Relaxed structures from a DFT study of trisilylamine adsorbed on Si(100)-(2×1), with one H on each dimer atom

They can include metastable forms and reference structures, such as a clean host or a free molecule. Learned potentials proposed many of the starting structures, and made any amorphous part.

A slab (H33NSi59), relaxed in r2SCAN+rVV10 with the first 32 atoms held:
93
Lattice="10.8715 0 0 0 10.8715 0 0 0 31" pbc="T T F"
H 0.806 0.806 5.006
H 6.239 0.804 5
H 1.912 1.912 5.006
H 7.35 1.914 5
H 3.524 3.524 5.006
H 8.957 3.522 5
H 4.63 4.63 5.006
H 10.068 4.632 5
H 0.804 6.239 5
H 6.242 6.242 5.006
H 7.348 7.348 5.006
H 1.914 7.35 5
H 3.522 8.957 5
H 8.959 8.959 5.006
H 4.632 10.068 5
H 10.066 10.066 5.006
Si 0 0 5.928
Si 5.436 0 5.928
Si 2.718 2.718 5.928
Si 8.154 2.718 5.928
Si 0 5.436 5.928
Si 5.436 5.436 5.928
Si 2.718 8.154 5.928
Si 8.154 8.154 5.928
Si 4.077 1.359 7.287
Si 9.513 1.359 7.287
Si 1.359 4.077 7.287
Si 6.795 4.077 7.287
Si 4.077 6.795 7.287
Si 9.513 6.795 7.287
Si 1.359 9.513 7.287
Si 6.795 9.513 7.287
Si 8.131 0.024 8.644
Si 5.46 2.695 8.643
Si 10.848 2.741 8.644
Si 8.177 5.412 8.643
Si 2.695 5.459 8.644
Si 0.024 8.131 8.643
Si 5.412 8.177 8.644
Si 2.741 10.849 8.643
Si 1.358 1.358 9.918
Si 4.08 4.078 9.916
Si 6.794 6.793 9.917
Si 9.514 9.514 9.917
Si 6.796 1.361 10.085
Si 9.509 4.074 10.085
Si 1.359 6.796 10.083
Si 4.077 9.514 10.084
Si 0 0 11.237
Si 2.72 2.719 11.228
Si 5.437 5.434 11.237
Si 8.154 8.152 11.228
Si 5.436 0.003 11.483
Si 8.151 2.718 11.494
Si 10.869 5.436 11.48
Si 2.718 8.155 11.485
Si 9.589 1.282 12.732
Si 4 1.437 12.723
Si 1.434 4.002 12.715
Si 6.717 4.155 12.738
Si 4.152 6.721 12.724
Si 9.435 6.87 12.721
Si 6.87 9.435 12.718
Si 1.284 9.589 12.729
Si 2.215 0.508 13.947
Si 0.515 2.211 13.934
Si 4.915 3.233 13.942
Si 3.215 4.935 13.94
Si 7.645 5.951 13.946
Si 5.941 7.651 13.943
Si 10.369 8.652 13.945
Si 8.667 10.35 13.934
H 7.991 2.627 15.197
H 2.598 0.138 15.341
H 0.147 2.607 15.323
H 5.261 2.858 15.347
H 2.833 5.308 15.335
H 8.028 5.592 15.343
H 5.565 8.033 15.336
H 10.738 8.268 15.34
H 8.273 10.703 15.33
H 10.797 0.102 16.622
Si 7.794 2.453 16.665
H 6.861 1.325 16.895
H 10.052 4.611 16.934
H 7.216 3.713 17.197
N 9.294 2.146 17.479
Si 9.932 0.556 17.746
H 0.829 3.124 17.906
Si 10.27 3.518 17.916
H 8.817 10.464 17.902
H 10.759 0.578 18.978
H 9.921 4.021 19.268

A slab (H33NSi59), relaxed in r2SCAN+rVV10 with the first 32 atoms held:
93
Lattice="10.8715 0 0 0 10.8715 0 0 0 31" pbc="T T F"
H 0.806 0.806 5.006
H 6.239 0.804 5
H 1.912 1.912 5.006
H 7.35 1.914 5
H 3.524 3.524 5.006
H 8.957 3.522 5
H 4.63 4.63 5.006
H 10.068 4.632 5
H 0.804 6.239 5
H 6.242 6.242 5.006
H 7.348 7.348 5.006
H 1.914 7.35 5
H 3.522 8.957 5
H 8.959 8.959 5.006
H 4.632 10.068 5
H 10.066 10.066 5.006
Si 0 0 5.928
Si 5.436 0 5.928
Si 2.718 2.718 5.928
Si 8.154 2.718 5.928
Si 0 5.436 5.928
Si 5.436 5.436 5.928
Si 2.718 8.154 5.928
Si 8.154 8.154 5.928
Si 4.077 1.359 7.287
Si 9.513 1.359 7.287
Si 1.359 4.077 7.287
Si 6.795 4.077 7.287
Si 4.077 6.795 7.287
Si 9.513 6.795 7.287
Si 1.359 9.513 7.287
Si 6.795 9.513 7.287
Si 8.132 0.022 8.643
Si 5.459 2.695 8.643
Si 10.849 2.742 8.643
Si 8.178 5.414 8.643
Si 2.694 5.46 8.644
Si 0.025 8.13 8.645
Si 5.412 8.177 8.643
Si 2.74 10.848 8.643
Si 1.359 1.359 9.916
Si 4.076 4.078 9.918
Si 6.795 6.795 9.916
Si 9.514 9.511 9.919
Si 6.796 1.359 10.081
Si 9.519 4.083 10.084
Si 1.36 6.794 10.089
Si 4.071 9.507 10.084
Si 0.002 0 11.233
Si 2.716 2.719 11.233
Si 5.435 5.438 11.232
Si 8.154 8.152 11.233
Si 8.159 2.723 11.474
Si 0.005 5.438 11.496
Si 2.716 8.149 11.496
Si 5.431 10.867 11.475
Si 9.59 1.292 12.715
Si 4.002 1.429 12.714
Si 1.441 3.999 12.736
Si 6.725 4.152 12.714
Si 4.155 6.713 12.736
Si 9.436 6.874 12.735
Si 6.863 9.435 12.715
Si 1.28 9.59 12.734
Si 2.216 0.509 13.943
Si 0.508 2.207 13.945
Si 4.947 3.207 13.931
Si 3.249 4.905 13.946
Si 7.646 5.938 13.944
Si 5.947 7.646 13.946
Si 10.335 8.691 13.934
Si 8.638 10.387 13.927
H 2.608 0.141 15.337
H 0.126 2.573 15.341
H 5.326 2.828 15.325
H 8.013 5.546 15.337
H 0.261 5.767 15.255
H 2.387 7.888 15.255
H 5.581 8.029 15.341
H 8.265 10.761 15.324
H 2.908 5.246 15.358
H 10.665 8.362 15.351
Si 0.17 5.814 16.739
Si 2.336 7.977 16.739
H 9.798 6.538 17.105
H 1.615 9.222 17.107
H 0.092 4.428 17.262
H 3.721 8.047 17.267
N 1.581 6.566 17.413
H 3.376 4.895 18.474
Si 2.306 5.862 18.829
H 1.263 5.155 19.609
H 2.898 6.936 19.663
